Relaxed point defects in Hf7ZrO16 (I-4m2)

Each is one defect in a periodic cell, named by the atoms that it adds and removes. Nearby atoms may have rearranged, and its site needn't be the most stable one. Unless it was free, the lattice is the bulk crystal's, which may come from another functional.

One interstitial Fe atom (FeHf28O64Zr4, charge +3, atomic moments summing to 1 μB), loosely relaxed in r2SCAN:
97
Lattice="-7.1596 -7.1596 0 7.1596 -7.1596 0 0 0 10.4115" pbc="T T T"
Zr 3.725 -10.559 0.065
Hf 0.045 -7.126 0.061
Hf -0.017 -3.517 0.051
Fe -5.246 -5.429 0.647
O 0.323 -9.044 0.832
O -3.333 -5.425 0.791
O 0.059 -12.518 0.921
O -0.032 -5.318 1.035
O 3.542 -5.338 1.009
O 0.121 -1.696 0.958
O -3.637 -8.917 1.066
O 3.553 -8.832 1.099
O -1.749 -10.705 1.484
O -1.688 -7.244 1.495
O 1.729 -7.098 1.515
O 5.408 -7.086 1.516
O 1.739 -3.542 1.533
O -1.77 -3.487 1.596
O 2.032 -10.934 1.77
O -5.221 -6.873 1.909
Hf 1.713 -8.956 2.531
Hf -5.42 -8.859 2.506
Hf -1.814 -5.413 2.486
Hf 1.659 -5.313 2.597
Hf 5.24 -5.333 2.563
Hf -1.983 -8.963 2.665
Hf 5.308 -8.856 2.71
Hf 1.798 -12.437 3.208
O -0.089 -9.034 3.497
O 0.046 -1.465 3.535
O 3.464 -8.926 3.645
O 3.47 -5.37 3.587
O -0.131 -5.313 3.619
O -3.416 -5.032 3.595
O -0.186 -12.448 3.684
O -3.745 -8.875 3.69
O 1.665 -7.162 4.045
O -1.973 -10.683 4.092
O -1.895 -7.212 4.094
O 5.243 -7.138 4.146
O 1.695 -3.592 4.099
O -1.719 -3.19 4.252
O 1.734 -10.731 4.44
O -5.315 -6.875 4.497
Zr -0.099 -7.227 5.136
Hf 3.421 -7.186 5.085
Hf -0.204 -10.8 5.166
Zr 7.053 -7.15 5.232
Hf 3.444 -3.687 5.175
Hf -0.023 -3.605 5.211
Hf -3.51 -3.541 5.275
Hf -3.559 -7.297 5.382
O -3.295 -5.402 6.083
O 0.257 -12.487 6.238
O 0.049 -9.037 6.152
O 3.613 -5.463 6.187
O -0.081 -5.406 6.201
O 0.218 -1.811 6.155
O -3.551 -9.13 6.29
O 3.631 -8.831 6.282
O 1.719 -7.164 6.649
O -1.749 -10.875 6.685
O 1.778 -3.728 6.713
O -1.764 -7.302 6.763
O 5.557 -7.166 6.795
O -1.743 -3.511 6.787
O 2.226 -10.806 7.04
O -5.112 -7.22 7.035
Hf -1.791 -5.386 7.619
Hf 1.796 -8.948 7.668
Hf 1.734 -1.936 7.716
Hf -1.786 -9.098 7.774
Hf 5.276 -8.925 7.843
Hf 1.643 -5.471 7.782
Hf 5.218 -5.424 7.785
Hf -5.407 -5.421 7.882
O 0.116 -9.53 8.609
O -3.408 -5.727 8.69
O -0.15 -12.626 8.788
O -3.674 -8.919 8.846
O 3.418 -5.423 8.811
O 0.005 -1.546 8.762
O 3.463 -9.093 8.894
O -0.096 -5.492 8.855
O -1.963 -10.786 9.282
O 1.698 -7.283 9.263
O 5.143 -7.223 9.324
O 1.654 -3.551 9.297
O -1.554 -7.67 9.363
O -1.717 -3.446 9.361
O 1.852 -11.291 9.717
O -5.373 -6.859 9.788
Hf -3.333 -7.279 10.217
Hf -0.19 -10.728 10.282
Hf 6.919 -7.168 10.297
Hf 3.415 -7.098 10.399
Zr 3.437 -3.54 10.377

One interstitial N atom (Hf28NO64Zr4, charge -3), relaxed in r2SCAN:
97
Lattice="-7.1596 -7.1596 0 7.1596 -7.1596 0 0 0 10.4115" pbc="T T T"
Hf -3.597 -6.831 0.037
Hf 0.005 -3.479 0.056
Hf 0.031 -11.017 0.184
Hf 3.598 -7.305 0.267
O -3.198 -8.821 0.623
O -0.206 -8.947 0.729
O 0.37 -5.356 0.792
O 3.57 -5.356 1.034
O -0.333 -12.854 1.235
O -3.298 -5.114 1.233
O -0.006 -1.629 1.189
O 3.581 -9.235 1.262
O -1.683 -6.981 1.413
O -1.76 -10.805 1.475
O -5.123 -7.326 1.546
O 1.893 -3.407 1.521
O 1.517 -10.663 1.699
O 1.941 -7.276 1.741
O -1.205 -3.7 1.814
O 4.908 -7.268 1.982
Hf -1.797 -8.877 2.26
Hf -5.395 -5.444 2.338
Hf 1.761 -5.301 2.365
Hf -1.781 -1.951 2.594
Hf 5.286 -5.412 2.692
Hf -1.853 -5.391 2.757
Hf 1.583 -1.812 2.751
Hf 1.974 -8.968 2.853
O -3.612 -9.116 3.33
O 0.088 -5.768 3.428
O -0.071 -9.001 3.48
O 0.125 -12.389 3.625
O -3.76 -5.486 3.616
O 3.363 -5.344 3.669
O -0.219 -1.726 3.848
O 3.806 -8.98 3.876
O -1.875 -10.864 4.043
O -1.918 -7.237 4.002
O -5.47 -7.28 4.121
O 1.564 -3.54 4.129
O 1.864 -10.525 4.342
O -1.788 -3.82 4.274
O 1.854 -7.493 4.378
O 5.369 -6.709 4.466
Hf -0.09 -10.709 4.995
Zr -0.071 -7.225 5.044
Hf 3.495 -3.568 5.001
Hf -3.661 -7.103 5.112
Zr 0.02 -14.195 5.319
Hf 3.598 -10.662 5.379
Hf 3.569 -7.076 5.38
Hf -0.076 -3.474 5.415
O -4.051 -8.961 5.915
O -0.296 -5.45 6.023
O -3.295 -5.403 6.115
O 0.236 -9.036 6.162
O -0.028 -12.316 6.287
O 3.635 -5.207 6.262
O 3.624 -8.875 6.405
O 0.039 -1.664 6.359
O -1.827 -10.512 6.508
O -1.884 -7.39 6.562
O -5.349 -6.957 6.756
O 1.525 -3.701 6.807
O 2.143 -10.843 6.915
O 1.934 -7.01 6.879
O 5.323 -7.08 7.038
O -1.728 -3.498 6.953
Hf -1.783 -12.275 7.63
Hf -1.771 -5.538 7.593
Hf -5.323 -8.95 7.676
Hf 1.824 -8.943 7.7
Hf -1.654 -8.953 7.825
Hf 1.9 -5.34 8.039
Hf 1.736 -12.501 8.077
Hf 5.34 -8.882 8.128
O -3.505 -9.405 8.444
O 0.091 -8.333 8.562
O -0.075 -5.357 8.699
O -0.155 -12.833 8.811
O -3.477 -5.189 8.777
O 3.781 -5.226 8.847
O 0.095 -1.8 8.919
O 3.452 -8.898 9.004
O -1.464 -10.67 9.177
O 1.444 -10.412 9.205
O -5.096 -7.475 9.18
O -1.952 -7.123 9.181
O 1.805 -3.644 9.408
O 1.903 -6.873 9.567
O -1.843 -3.324 9.67
O 5.406 -7.479 9.784
Hf -0.066 -7.121 10.244
Zr 3.26 -10.785 10.29
Zr -3.474 -10.69 10.289
Hf -6.874 -7.151 10.3
N 1.768 -12.517 10.406

One interstitial N atom (Hf28NO64Zr4, charge -1), loosely relaxed in r2SCAN:
97
Lattice="-7.1596 -7.1596 0 7.1596 -7.1596 0 0 0 10.4115" pbc="T T T"
Hf 0.192 -10.39 0.141
Hf -3.478 -6.999 0.162
Hf 3.716 -6.95 0.173
Hf 0.087 -3.405 0.164
O 3.07 -8.886 0.639
O -1.045 -13.024 0.734
O -4.003 -9.007 0.705
O -0.523 -5.36 0.672
N 0.272 -12.374 0.755
O -3.607 -5.143 1.143
O 0.017 -8.588 1.214
O -0.015 -1.543 1.227
O 3.567 -5.062 1.269
O -1.657 -10.521 1.397
O -5.253 -7.063 1.425
O 1.791 -6.823 1.364
O -1.796 -3.325 1.41
O 1.487 -10.571 1.85
O -2.259 -7.176 1.892
O 1.277 -3.598 1.899
O 4.621 -7.247 2.041
Hf 1.938 -8.667 2.425
Hf -1.757 -5.189 2.434
Hf -1.799 -12.347 2.515
Hf -5.27 -8.814 2.476
Hf 1.763 -12.454 2.557
Hf -1.564 -8.876 2.748
Hf 1.97 -5.28 2.775
Hf -1.615 -1.724 2.784
O -0.086 -13.116 3.273
O -3.546 -9.493 3.289
O 3.579 -9.464 3.303
O -0.016 -5.844 3.277
O 0.293 -8.956 3.775
O -3.322 -5.386 3.779
O 0.266 -1.822 3.819
O 3.832 -5.363 3.865
O -1.512 -10.744 4.01
O -5.114 -7.18 3.987
O 2.062 -7.127 3.999
O -1.538 -3.585 4
O 1.734 -11.304 4.42
O -1.801 -7.681 4.48
O 5.359 -7.697 4.54
O 1.794 -4.051 4.504
Zr 0.186 -7.078 5.043
Hf -3.43 -3.546 4.98
Hf -3.374 -10.659 5.07
Zr -6.948 -7.091 5.061
Hf 0.105 -10.549 5.345
Hf -3.516 -6.943 5.316
Hf 3.667 -6.99 5.391
Hf 0.074 -3.385 5.365
O -0.494 -12.516 5.891
O 3.058 -8.972 5.861
O -4.058 -8.944 5.886
O -0.484 -5.355 5.893
O 0.021 -8.704 6.392
O -3.58 -5.111 6.388
O 3.603 -5.11 6.429
O 0.033 -1.55 6.43
O -1.778 -10.469 6.601
O -5.335 -6.902 6.603
O 1.826 -6.908 6.624
O -1.785 -3.322 6.585
O 1.316 -10.76 7.055
O -2.248 -7.157 7.067
O 4.903 -7.165 7.106
O 1.336 -3.589 7.095
Hf -1.671 -12.334 7.644
Hf -5.25 -8.768 7.637
Hf 1.902 -8.78 7.633
Hf -1.711 -5.17 7.629
Hf -1.572 -8.851 7.943
Hf -5.162 -5.296 7.977
Hf 2.018 -5.29 7.98
Hf -1.567 -1.726 7.959
O 3.623 -9.432 8.434
O 0.009 -13.088 8.48
O -3.537 -9.46 8.481
O 0.017 -5.846 8.479
O 0.289 -8.861 8.966
O -3.301 -5.372 8.978
O 3.902 -5.375 9.017
O 0.324 -1.82 9.015
O -1.416 -10.742 9.196
O -5.043 -7.175 9.181
O 2.101 -7.129 9.208
O -1.49 -3.587 9.179
O 1.851 -11.07 9.573
O 5.353 -7.8 9.711
O -1.77 -7.656 9.689
O 1.801 -4.106 9.714
Hf -6.937 -7.159 10.232
Hf 0.223 -7.027 10.222
Zr -3.371 -3.465 10.234
Zr -3.302 -10.677 10.255

One interstitial N atom (Hf28NO64Zr4, charge +1), loosely relaxed in r2SCAN:
97
Lattice="-7.1596 -7.1596 0 7.1596 -7.1596 0 0 0 10.4115" pbc="T T T"
Zr -3.615 -3.679 0.029
Hf 0.072 -10.572 0.069
Hf 3.628 -7.198 0.084
N 1.099 -13.127 0.919
O -0.274 -12.57 0.861
O 3.876 -5.371 0.914
O 3.531 -9.008 0.982
O 0.258 -8.826 0.973
O 0.032 -1.949 1.012
O -3.765 -8.897 1.112
O -3.586 -5.56 1.116
O -0.043 -5.429 1.051
O -1.736 -10.593 1.542
O -1.778 -7.3 1.482
O 5.38 -7.264 1.523
O 1.923 -7.046 1.546
O 1.829 -3.734 1.508
O 1.751 -10.7 1.61
O -1.859 -3.622 1.672
O -5.989 -6.982 1.976
Hf -1.846 -5.507 2.475
Hf 5.32 -5.415 2.524
Hf 1.698 -1.971 2.474
Hf 1.768 -8.886 2.579
Hf -1.778 -1.835 2.643
Hf -1.979 -8.937 2.715
Hf 1.624 -5.392 2.691
Hf 1.898 -12.366 2.822
O -0.053 -12.179 3.496
O 3.566 -8.657 3.538
O 3.509 -5.293 3.536
O -0.068 -8.912 3.57
O 0.061 -1.594 3.617
O -3.809 -8.865 3.693
O -0.176 -5.303 3.658
O -3.41 -5.03 3.672
O -1.931 -7.183 4.128
O 5.398 -6.922 4.108
O 1.649 -3.576 4.095
O -1.937 -10.565 4.196
O 1.831 -10.594 4.215
O 1.696 -7.044 4.153
O -5.297 -6.724 4.383
O -1.789 -3.14 4.356
Hf -0.087 -10.706 5.096
Hf 3.573 -7.096 5.092
Hf 3.428 -3.576 5.144
Zr 0.007 -14.295 5.185
Zr -0.108 -7.149 5.188
Hf -3.559 -3.59 5.289
Hf -0.076 -3.555 5.297
Hf -3.621 -7.237 5.374
O 0.143 -12.456 6.162
O 0.065 -8.942 6.215
O 3.609 -8.841 6.188
O -0.152 -5.372 6.239
O 3.56 -5.313 6.16
O -3.607 -9.059 6.298
O -3.505 -5.378 6.282
O -0.003 -1.738 6.261
O -1.644 -10.769 6.747
O 1.813 -7.101 6.726
O 5.376 -7.081 6.662
O 1.702 -3.608 6.726
O 1.954 -10.697 6.814
O -1.819 -7.248 6.765
O -5.244 -7.218 6.913
O -1.806 -3.57 6.879
Hf 1.81 -12.484 7.745
Hf 1.879 -8.873 7.713
Hf 5.311 -8.849 7.689
Hf -1.712 -12.519 7.781
Hf -1.639 -9.027 7.774
Hf -1.769 -5.406 7.836
Hf 1.887 -5.351 7.766
Hf -5.315 -9.002 7.9
O 0.063 -13.011 8.664
O 3.588 -9.237 8.776
O 0.136 -9.007 8.833
O -3.626 -5.659 8.837
O 0.12 -5.42 8.814
O 3.642 -5.232 8.75
O -0.128 -1.928 8.819
O -3.384 -9.056 8.851
O 5.232 -7.276 9.247
O -1.589 -10.853 9.34
O -1.641 -7.196 9.319
O 1.941 -7.19 9.316
O 1.822 -3.553 9.349
O 1.723 -11.061 9.43
O -1.808 -3.977 9.507
O -5.314 -7.709 9.571
Hf -0.077 -0.207 10.205
Hf -3.432 -7.236 10.286
Hf 0.139 -7.124 10.325
Hf 0.022 -3.681 10.344
Zr -3.476 -10.746 10.359

One interstitial N atom (Hf28NO64Zr4, charge +3), loosely relaxed in r2SCAN:
97
Lattice="-7.1596 -7.1596 0 7.1596 -7.1596 0 0 0 10.4115" pbc="T T T"
Hf 3.516 -6.99 0.133
Hf -0.08 -10.569 0.166
Hf -3.675 -6.986 0.165
Hf -0.096 -3.395 0.165
O 0.507 -12.546 0.698
O -3.118 -8.95 0.704
O 4.113 -8.942 0.687
O 0.462 -5.371 0.685
O -0.013 -8.709 1.186
O -3.594 -5.143 1.193
O 3.588 -5.144 1.183
O 0.026 -1.533 1.194
O 1.781 -10.484 1.375
O -1.795 -6.915 1.39
O 5.401 -6.896 1.379
O 1.775 -3.35 1.383
O -1.317 -10.763 1.864
O 2.27 -7.183 1.861
O -1.276 -3.555 1.907
O -4.876 -7.193 2.016
Hf 1.702 -12.34 2.418
Hf -1.868 -8.784 2.419
Hf 5.333 -8.732 2.426
Hf 1.71 -5.234 2.387
Hf 1.593 -8.893 2.72
Hf -1.923 -5.275 2.684
Hf 5.191 -5.31 2.728
Hf 1.621 -1.817 2.691
O 0.029 -13.04 3.335
O -3.569 -9.483 3.316
O 3.608 -9.436 3.264
O 0.023 -5.874 3.256
O -0.271 -8.994 3.776
O 3.304 -5.392 3.782
O -3.813 -5.311 3.769
O -0.164 -1.717 3.821
O 1.529 -10.743 3.974
O 5.076 -7.166 3.967
O -1.994 -7.148 3.962
O 1.512 -3.609 3.987
O -1.805 -11.252 4.48
O 1.823 -7.716 4.466
O -1.783 -4.123 4.51
O -5.19 -7.679 4.897
Hf 3.386 -10.57 4.987
Zr -0.102 -7.099 5.026
Hf 3.345 -3.667 4.976
Zr 6.853 -7.049 5.095
Hf -0.086 -10.547 5.332
Hf -3.362 -6.594 5.28
Hf 3.497 -7.006 5.353
Hf -0.087 -3.416 5.39
O -3.458 -8.764 5.839
O 0.513 -12.52 5.934
O 4.114 -8.943 5.894
O 0.48 -5.386 5.885
N -4.774 -8.297 6.111
O -0.067 -8.712 6.407
O 3.567 -5.169 6.379
O -3.56 -4.96 6.447
O -0.018 -1.524 6.452
O 1.757 -10.422 6.572
O -1.806 -6.886 6.595
O 5.346 -6.895 6.597
O 1.76 -3.447 6.616
O -1.439 -10.689 7.025
O 2.236 -7.197 7.045
O -4.615 -7.228 7.058
O -1.264 -3.587 7.13
Hf 1.701 -5.253 7.645
Hf 1.696 -12.199 7.667
Hf 5.284 -8.768 7.66
Hf -1.831 -8.742 7.721
Hf 5.175 -5.282 7.948
Hf 1.586 -8.856 7.97
Hf -1.965 -5.268 8.015
Hf 1.533 -1.871 8.04
O 0.027 -13.015 8.479
O -3.585 -9.454 8.453
O 3.563 -9.441 8.486
O -0.017 -5.903 8.498
O -0.283 -8.949 9.011
O -3.881 -5.408 8.973
O 3.328 -5.392 8.973
O -0.306 -1.834 9.049
O 1.493 -10.732 9.167
O -2.073 -7.165 9.224
O 5.124 -7.155 9.182
O 1.506 -3.604 9.198
O -1.76 -11.233 9.659
O -5.372 -7.684 9.675
O 1.789 -7.647 9.686
O -1.795 -4.112 9.727
Hf 6.975 -7.087 10.224
Zr 3.419 -3.523 10.234
Zr 3.385 -10.651 10.259
Hf -0.196 -7.088 10.26

One interstitial N atom (Hf28NO64Zr4, charge +5), loosely relaxed in r2SCAN:
97
Lattice="-7.1596 -7.1596 0 7.1596 -7.1596 0 0 0 10.4115" pbc="T T T"
Zr -3.575 -10.725 0.011
Hf 0.026 -7.162 0.133
O 0.516 -12.457 0.794
O -0.45 -1.902 0.805
O 3.836 -8.743 0.901
O -3.407 -8.909 1.123
O 3.416 -5.411 1.1
O -0.155 -5.13 1.241
O 0.168 -9.311 1.316
O -5.578 -7.479 1.304
O 5.57 -6.869 1.32
O -3.523 -5.873 1.344
O -1.787 -10.934 1.437
O 1.779 -3.446 1.443
O 1.501 -7.114 1.744
O 2.444 -10.707 1.81
O -1.311 -7.322 1.783
O -2.436 -3.65 1.857
Hf -5.425 -5.722 2.349
Hf 5.476 -8.642 2.355
Hf -1.762 -9.15 2.49
Hf 1.742 -5.248 2.506
N 3.567 -10.723 2.609
Hf -5.186 -8.964 2.698
Hf -1.643 -5.556 2.715
Hf 5.218 -5.386 2.726
Hf 1.478 -8.859 2.863
O 3.642 -9.541 3.314
O -0.036 -12.852 3.407
O -3.705 -4.663 3.423
O 0.06 -1.528 3.405
O -3.404 -9.03 3.764
O 0.191 -5.507 3.82
O 3.414 -5.32 3.751
O -0.284 -8.807 3.899
O 5.078 -7.27 3.896
O -5.081 -7.085 3.911
O -1.723 -10.937 4.124
O 1.753 -3.425 4.099
O 1.66 -10.416 4.338
O 1.861 -7.496 4.325
O -1.953 -6.76 4.309
O -1.699 -3.817 4.336
Zr 0.002 -14.312 5.041
Hf -3.569 -10.729 5.18
Hf -3.583 -7.287 5.347
Zr -0.053 -7.117 5.334
Hf 3.541 -7.011 5.316
Hf 0.031 -3.706 5.252
Hf -0.017 -10.588 5.355
Hf -3.553 -3.576 5.414
O 3.831 -8.851 6.035
O -0.207 -1.857 6.048
O 0.175 -12.466 6.072
O -3.85 -5.445 6.099
O 3.596 -5.267 6.34
O -3.597 -9.035 6.359
O 0.023 -8.873 6.511
O 5.473 -6.992 6.534
O -0.052 -5.372 6.47
O -5.49 -7.309 6.558
O -1.744 -10.682 6.726
O 1.74 -3.6 6.695
O 1.898 -10.647 6.932
O -1.914 -7.158 6.876
O 1.907 -7.124 6.873
O -2.009 -3.658 6.965
Hf 5.415 -8.833 7.547
Hf -5.403 -5.459 7.609
Hf -1.807 -12.473 7.749
Hf 1.817 -5.318 7.823
Hf 1.811 -1.835 7.766
Hf -1.82 -8.957 7.872
Hf 1.673 -8.894 7.998
Hf -1.728 -5.395 8.041
O -0.007 -12.395 8.717
O 3.678 -9.023 8.7
O -0.011 -1.901 8.712
O -3.619 -8.901 8.908
O 3.61 -5.386 8.876
O -3.7 -5.334 8.857
O 0.137 -5.498 9.038
O -0.13 -8.831 9.076
O -5.447 -7.158 9.116
O 5.419 -7.154 9.11
O 1.857 -3.587 9.249
O -1.855 -10.708 9.268
O 1.728 -10.444 9.544
O 1.858 -7.318 9.532
O -1.832 -7.028 9.542
O -1.717 -3.876 9.568
Zr 3.617 -10.514 10.169
Hf -0.005 -0.034 10.248
Hf -0.102 -10.777 10.288
Hf -3.709 -7.168 10.26
Hf 3.709 -7.053 10.273
Hf 0.129 -3.586 10.291

One interstitial N atom (Hf28NO64Zr4, charge -2, atomic moments summing to 0.7 μB), loosely relaxed in r2SCAN:
97
Lattice="-7.1596 -7.1596 0 7.1596 -7.1596 0 0 0 10.4115" pbc="T T T"
Zr -3.478 -3.601 0.001
Hf 3.569 -7.12 0.271
Hf -0.009 -3.553 0.285
O -4.102 -8.875 0.71
O -3.04 -5.472 0.729
O 0.24 -8.983 0.925
O -0.048 -5.489 0.941
O -0.139 -12.434 0.957
O 0.045 -1.65 1.028
O 3.707 -8.969 1.139
O 3.548 -5.259 1.147
O -2.069 -10.444 1.372
O -1.696 -7.402 1.415
O -5.401 -6.905 1.457
O 2.358 -10.995 1.6
O -1.659 -3.554 1.646
O 1.67 -3.594 1.619
O 2.042 -7.176 1.863
O 5.264 -7.065 1.863
Hf -1.78 -5.544 2.422
Hf -1.683 -12.196 2.493
Hf 1.771 -9.209 2.459
Hf -5.313 -8.783 2.459
N 0.066 -10.713 2.604
Hf 1.537 -12.448 2.744
Hf -1.433 -8.992 2.7
Hf 5.222 -8.901 2.76
Hf 2.003 -5.368 2.761
O -3.472 -8.71 3.286
O -3.588 -5.495 3.399
O 0.019 -5.208 3.531
O 0.039 -1.875 3.589
O 0.319 -8.455 3.666
O 3.85 -5.259 3.749
O -0.247 -12.898 3.769
O 3.348 -9.003 3.773
O -1.685 -7.055 4.035
O -5.405 -7.225 4.068
O -1.725 -10.523 4.227
O -1.882 -3.496 4.235
O 1.955 -3.549 4.176
O 1.709 -10.942 4.323
O 5.286 -7.664 4.483
O 1.906 -6.59 4.497
Hf -3.523 -7.16 4.913
Hf 0.045 -3.589 4.909
Zr 0.054 -7.071 5.232
Zr -0.002 -0.141 5.217
Hf 3.536 -10.743 5.255
Hf 3.666 -3.677 5.286
Hf -0.025 -10.809 5.402
Hf 3.574 -7.236 5.397
O -3.277 -8.906 5.941
O -3.965 -5.465 5.998
O -0.192 -8.924 6.143
O 0.007 -12.644 6.267
O 0.054 -5.146 6.272
O -0.105 -2.066 6.315
O 3.46 -9.007 6.392
O 3.628 -5.434 6.386
O -1.793 -6.996 6.635
O -5.491 -7.365 6.691
O -1.774 -10.825 6.804
O -2.156 -3.75 6.812
O 2.079 -3.496 6.779
O 1.614 -10.722 6.913
O 1.732 -7.199 6.951
O 5.301 -7.243 6.993
Hf -1.849 -8.865 7.582
Hf -5.4 -5.516 7.631
Hf 1.772 -5.278 7.724
Hf -1.801 -1.984 7.75
Hf -1.702 -5.401 7.878
Hf 1.605 -1.834 7.872
Hf 1.886 -8.979 8.039
Hf 5.263 -5.425 7.977
O -3.648 -8.966 8.618
O -3.62 -5.353 8.678
O 0.032 -12.422 8.799
O -0.098 -9.008 8.752
O 0.093 -5.746 8.757
O 3.387 -5.356 8.94
O -0.154 -1.515 8.856
O 3.75 -9.028 8.954
O -1.862 -7.238 9.202
O -5.402 -7.102 9.239
O -1.905 -10.83 9.321
O -1.556 -3.696 9.318
O 1.53 -3.548 9.302
O 1.805 -10.573 9.526
O 1.848 -7.49 9.64
O 5.311 -6.804 9.652
Hf -0.111 -10.708 10.235
Hf -3.623 -7.148 10.242
Hf -0.091 -7.226 10.292
Hf 0.027 -14.243 10.377
Zr 3.458 -3.554 10.353

One interstitial N atom (Hf28NO64Zr4, atomic moments summing to 0.8 μB), loosely relaxed in r2SCAN:
97
Lattice="-7.1596 -7.1596 0 7.1596 -7.1596 0 0 0 10.4115" pbc="T T T"
Zr -3.602 -3.675 0.155
Hf -0.018 -0.185 0.246
O -4.107 -8.999 0.761
O -0.077 -12.545 0.943
O -0.38 -5.478 0.901
O 3.738 -5.438 0.928
O 0.019 -8.938 1.032
O 3.479 -8.914 1.033
O -3.782 -5.556 1.109
O -0.114 -2.064 1.173
O 1.671 -3.863 1.415
O -1.774 -10.709 1.465
O -2.073 -7.428 1.493
O 1.687 -7.057 1.541
O 1.728 -10.766 1.609
O 5.396 -7.281 1.567
O -5.721 -7.246 1.837
O -2.15 -3.696 1.842
Hf 1.768 -8.875 2.457
Hf -1.892 -5.634 2.484
Hf 5.298 -5.376 2.455
Hf 1.744 -2.009 2.494
Hf 1.742 -12.522 2.656
Hf -1.655 -9.065 2.669
Hf 1.728 -5.407 2.722
Hf -1.852 -1.902 2.737
O -3.526 -9.565 3.184
O -0.145 -12.754 3.514
O -0.138 -5.532 3.504
O 3.567 -5.235 3.541
O 3.397 -9.145 3.617
O 0.123 -8.984 3.673
O -3.515 -5.349 3.728
O -0.018 -1.658 3.75
O -1.824 -7.302 4.084
O 5.068 -7.264 4.093
O 1.64 -3.603 4.081
O 1.667 -11.038 4.221
O -1.661 -10.786 4.163
O -4.757 -7.9 4.171
O 1.827 -7.095 4.157
O -1.77 -3.319 4.445
N -5.407 -6.811 4.615
Hf -3.59 -10.629 5.001
Hf 3.454 -10.678 5.119
Zr 6.817 -7.037 5.09
Zr -0.014 -7.047 5.162
Hf -0.004 -10.661 5.322
Hf 3.47 -7.113 5.344
Hf -3.401 -6.922 5.42
Hf 0.021 -3.283 5.36
O -3.112 -8.89 5.972
O 0.325 -5.217 6.053
O 3.488 -5.228 6.122
O 0.011 -8.848 6.241
O 0.089 -12.549 6.256
O 3.664 -8.962 6.269
O -3.349 -5.067 6.406
O 0.094 -1.47 6.415
O 5.252 -7.021 6.73
O -1.651 -6.94 6.748
O 1.914 -3.27 6.665
O -1.639 -10.731 6.793
O 1.782 -10.651 6.774
O 1.889 -7.117 6.837
O -4.876 -7.083 7.019
O -1.32 -3.465 7.073
Hf 1.843 -5.139 7.597
Hf -1.755 -8.859 7.669
Hf 1.816 -12.418 7.825
Hf 5.428 -8.78 7.815
Hf -1.726 -12.425 7.858
Hf 1.852 -8.888 7.896
Hf -5.447 -8.796 7.947
Hf -1.815 -5.24 7.974
O -3.537 -8.86 8.693
O 3.566 -5.383 8.748
O 0.056 -12.287 8.78
O -0.009 -8.922 8.81
O 3.715 -8.917 8.844
O 0.13 -5.411 8.762
O -3.627 -5.387 8.956
O -0.051 -1.833 9.029
O 1.799 -3.558 9.203
O -1.813 -10.724 9.335
O -1.773 -7.11 9.311
O 5.481 -7.07 9.344
O 1.832 -10.626 9.401
O 1.855 -7.342 9.437
O -5.486 -7.169 9.495
O -1.802 -3.779 9.588
Hf -3.564 -7.238 10.301
Hf 0.051 -7.214 10.306
Hf 3.67 -7.206 10.336
Hf 0.084 -3.726 10.335
Zr 3.57 -3.642 10.337
Hf -0.015 -10.771 10.363

One interstitial N atom (Hf28NO64Zr4, charge +2, atomic moments summing to 0.8 μB), loosely relaxed in r2SCAN:
97
Lattice="-7.1596 -7.1596 0 7.1596 -7.1596 0 0 0 10.4115" pbc="T T T"
Hf 0.02 -10.643 0.001
Hf 3.605 -7.135 0.01
Hf -3.574 -7.12 0.142
Hf -0.055 -3.891 0.14
Zr -3.508 -3.556 0.058
O 0.035 -1.858 0.674
O -0.128 -12.457 0.883
O -3.978 -9.03 0.878
O -0.549 -5.638 1.045
O 3.524 -8.894 1.082
O 3.589 -5.393 1.073
O -0.138 -8.906 1.164
O -3.706 -5.317 1.184
O -5.563 -7.061 1.329
O -1.913 -10.667 1.56
O 1.671 -10.666 1.57
O 5.394 -7.233 1.564
O 1.669 -7.106 1.56
O 1.498 -3.837 1.623
O -1.867 -3.603 1.589
O -2.376 -7.277 1.93
Hf 1.474 -1.842 2.091
Hf -1.762 -12.546 2.382
Hf 1.715 -12.467 2.515
Hf 5.229 -8.978 2.608
Hf 1.696 -8.881 2.597
Hf -1.743 -8.999 2.687
Hf -1.883 -5.42 2.737
Hf 1.966 -5.423 2.805
O -0.071 -2.277 3.327
O -0.063 -12.808 3.499
O -3.917 -9.048 3.528
O 3.452 -9.112 3.627
O 0.013 -5.407 3.614
O -0.019 -8.79 3.717
O -5.511 -7.513 3.726
O 3.836 -5.617 3.657
O -3.844 -5.394 3.859
O 1.54 -10.747 4.133
N -4.303 -7.905 4.121
O -1.853 -10.528 4.203
O 1.893 -7.152 4.182
O 5.405 -7.632 4.256
O -1.929 -3.783 4.262
O -1.77 -7.02 4.365
O 1.929 -3.97 4.354
Hf 3.343 -10.663 5.087
Hf -0.005 -3.529 5.059
Zr -0.06 -14.204 5.201
Zr 0.127 -7.022 5.244
Hf -0.124 -10.545 5.337
Hf 3.682 -7.154 5.262
Hf -3.57 -10.703 5.421
Hf -3.288 -6.807 5.631
O 0.58 -1.717 5.851
O -0.277 -12.412 6.088
O 3.573 -8.98 6.291
O -3.421 -8.775 6.255
O -0.073 -8.788 6.347
O 3.733 -5.388 6.262
O 0.075 -5.258 6.317
O -3.384 -4.951 6.515
O -5.232 -6.821 6.58
O 5.456 -7.191 6.732
O 1.655 -10.689 6.762
O -1.811 -10.639 6.84
O 1.86 -7.101 6.776
O -1.318 -3.269 6.785
O 2.063 -3.52 6.928
O -1.829 -6.949 7.085
Hf -5.304 -8.726 7.582
Hf -1.735 -12.481 7.767
Hf 1.819 -8.867 7.783
Hf -1.644 -4.993 7.794
Hf -1.81 -8.871 7.943
Hf 5.333 -8.843 7.902
Hf 1.799 -5.285 7.887
Hf -5.15 -5.234 7.973
O 0.09 -1.402 8.51
O 0.089 -12.636 8.688
O -3.647 -9.177 8.743
O 3.619 -5.346 8.826
O 0.105 -8.971 8.921
O 3.545 -8.98 8.895
O -0.059 -5.516 8.949
O -3.345 -5.319 9.027
O -5.173 -7.074 9.2
O -1.677 -3.425 9.343
O 1.824 -10.851 9.424
O -1.709 -10.779 9.357
O 1.849 -7.136 9.359
O 5.333 -7.13 9.36
O 1.657 -3.832 9.472
O -1.832 -7.58 9.689
Hf -7.055 -7.116 10.151
Zr 3.57 -3.604 10.27
Hf 0.071 -7.224 10.367
